Relaxed crystal structures

HfCrSn2 (Cmcm), relaxed in r2SCAN:
{"group": "Cmcm", "cell": {"a": 3.203, "b": 5.724, "c": 18.712}, "sites": [["Hf", "4c", 0, 0.2838, 0.25], ["Cr", "4a", 0, 0, 0], ["Sn", "8f", 0, 0.3721, 0.6198]]}

HfCrSn2 (P4/nmm), relaxed in r2SCAN:
{"group": "P4/nmm", "origin": 2, "cell": {"a": 4.146, "c": 9.646}, "sites": [["Hf", "2c", 0.25, 0.25, 0.2397], ["Cr", "2b", 0.75, 0.25, 0.5], ["Sn", "2a", 0.75, 0.25, 0], ["Sn", "2c", 0.25, 0.25, 0.6908]]}

HfSn2 (Cmcm), relaxed in r2SCAN:
{"group": "Cmcm", "cell": {"a": 4.132, "b": 15.717, "c": 4.197}, "sites": [["Hf", "4c", 0, 0.1036, 0.25], ["Sn", "4c", 0, 0.75, 0.25], ["Sn", "4c", 0, 0.4334, 0.25]]}

HfCrSn2 (Cmmm), relaxed in r2SCAN:
{"group": "Cmmm", "cell": {"a": 5.483, "b": 9.396, "c": 9.531}, "sites": [["Hf", "4k", 0, 0, 0.1643], ["Hf", "2c", 0.5, 0, 0.5], ["Cr", "2b", 0.5, 0, 0], ["Cr", "4e", 0.25, 0.25, 0], ["Sn", "8n", 0, 0.3346, 0.2361], ["Sn", "4j", 0, 0.1557, 0.5]]}

HfCrSn2 (Pmmm), relaxed in r2SCAN:
{"group": "Pmmm", "cell": {"a": 3.998, "b": 4.229, "c": 4.937}, "sites": [["Hf", "1a", 0, 0, 0], ["Cr", "1g", 0, 0.5, 0.5], ["Sn", "1d", 0.5, 0, 0.5], ["Sn", "1f", 0.5, 0.5, 0]]}

HfCrSn2 (Pmma), no spin, relaxed in r2SCAN:
{"group": "Pmma", "cell": {"a": 6.133, "b": 4.147, "c": 6.943}, "sites": [["Hf", "2a", 0, 0, 0], ["Cr", "2d", 0, 0.5, 0.5], ["Sn", "2e", 0.25, 0, 0.3733], ["Sn", "2f", 0.25, 0.5, 0.8087]]}

HfCrSn2 (Pmma), relaxed in r2SCAN:
{"group": "Pmma", "cell": {"a": 4.218, "b": 4.198, "c": 18.451}, "sites": [["Cr", "2f", 0.25, 0.5, 0.0337], ["Cr", "2e", 0.25, 0, 0.9648], ["Sn", "2e", 0.25, 0, 0.1317], ["Hf", "2f", 0.25, 0.5, 0.8352], ["Sn", "2f", 0.25, 0.5, 0.2892], ["Sn", "2e", 0.25, 0, 0.7102], ["Hf", "2e", 0.25, 0, 0.4146], ["Sn", "2f", 0.25, 0.5, 0.5569]]}

HfCrSn2 (Pbam), relaxed in r2SCAN:
{"group": "Pbam", "cell": {"a": 9.996, "b": 10.949, "c": 8.888}, "sites": [["Hf", "8i", 0.1597, 0.9522, 0.2396], ["Hf", "4g", 0.3368, 0.1846, 0], ["Cr", "8i", 0.0806, 0.2642, 0.2465], ["Cr", "4f", 0, 0.5, 0.2422], ["Sn", "8i", 0.3249, 0.1831, 0.3328], ["Sn", "4g", 0.1437, 0.4071, 0], ["Sn", "4g", 0.0445, 0.1232, 0], ["Sn", "4h", 0.1446, 0.4148, 0.5], ["Sn", "4h", 0.0376, 0.1268, 0.5]]}

HfCrSn2 (Immm), relaxed in r2SCAN:
{"group": "Immm", "cell": {"a": 5.773, "b": 19.074, "c": 8.876}, "sites": [["Hf", "8l", 0, 0.4104, 0.2559], ["Hf", "4g", 0, 0.1418, 0], ["Cr", "8k", 0.25, 0.25, 0.25], ["Cr", "4i", 0, 0, 0.2481], ["Sn", "8l", 0, 0.1348, 0.3335], ["Sn", "4e", 0.2603, 0, 0], ["Sn", "4f", 0.2368, 0.5, 0], ["Sn", "4g", 0, 0.3044, 0], ["Sn", "4h", 0, 0.305, 0.5]]}

HfCrSn2 (I4/mmm), relaxed in r2SCAN:
{"group": "I4/mmm", "cell": {"a": 4.135, "c": 19.585}, "sites": [["Hf", "4e", 0, 0, 0.1206], ["Cr", "4d", 0, 0.5, 0.25], ["Sn", "4c", 0, 0.5, 0], ["Sn", "4e", 0, 0, 0.344]]}

HfCrSn2 (P4/nmm), no spin, relaxed in r2SCAN:
{"group": "P4/nmm", "origin": 2, "cell": {"a": 4.076, "c": 9.411}, "sites": [["Hf", "2c", 0.25, 0.25, 0.2501], ["Cr", "2b", 0.75, 0.25, 0.5], ["Sn", "2a", 0.75, 0.25, 0], ["Sn", "2c", 0.25, 0.25, 0.6823]]}

HfCrSn2 (Pbam), no spin, relaxed in r2SCAN:
{"group": "Pbam", "cell": {"a": 9.703, "b": 10.634, "c": 8.864}, "sites": [["Hf", "8i", 0.1664, 0.9449, 0.2393], ["Hf", "4g", 0.341, 0.1825, 0], ["Cr", "8i", 0.0755, 0.2653, 0.2452], ["Cr", "4f", 0, 0.5, 0.2409], ["Sn", "8i", 0.3199, 0.176, 0.3324], ["Sn", "4g", 0.1365, 0.4048, 0], ["Sn", "4g", 0.0497, 0.1239, 0], ["Sn", "4h", 0.1324, 0.4099, 0.5], ["Sn", "4h", 0.0265, 0.1344, 0.5]]}

HfCrSn2 (Immm), relaxed in r2SCAN:
{"group": "Immm", "cell": {"a": 4.165, "b": 4.197, "c": 56.173}, "sites": [["Hf", "4i", 0, 0, 0.0698], ["Hf", "4i", 0, 0, 0.3481], ["Hf", "4j", 0.5, 0, 0.2091], ["Cr", "2a", 0, 0, 0], ["Cr", "2c", 0.5, 0.5, 0], ["Cr", "4j", 0.5, 0, 0.0261], ["Cr", "4j", 0.5, 0, 0.474], ["Sn", "4i", 0, 0, 0.1613], ["Sn", "4i", 0, 0, 0.2501], ["Sn", "4i", 0, 0, 0.4419], ["Sn", "4j", 0.5, 0, 0.1106], ["Sn", "4j", 0.5, 0, 0.3014], ["Sn", "4j", 0.5, 0, 0.3895]]}
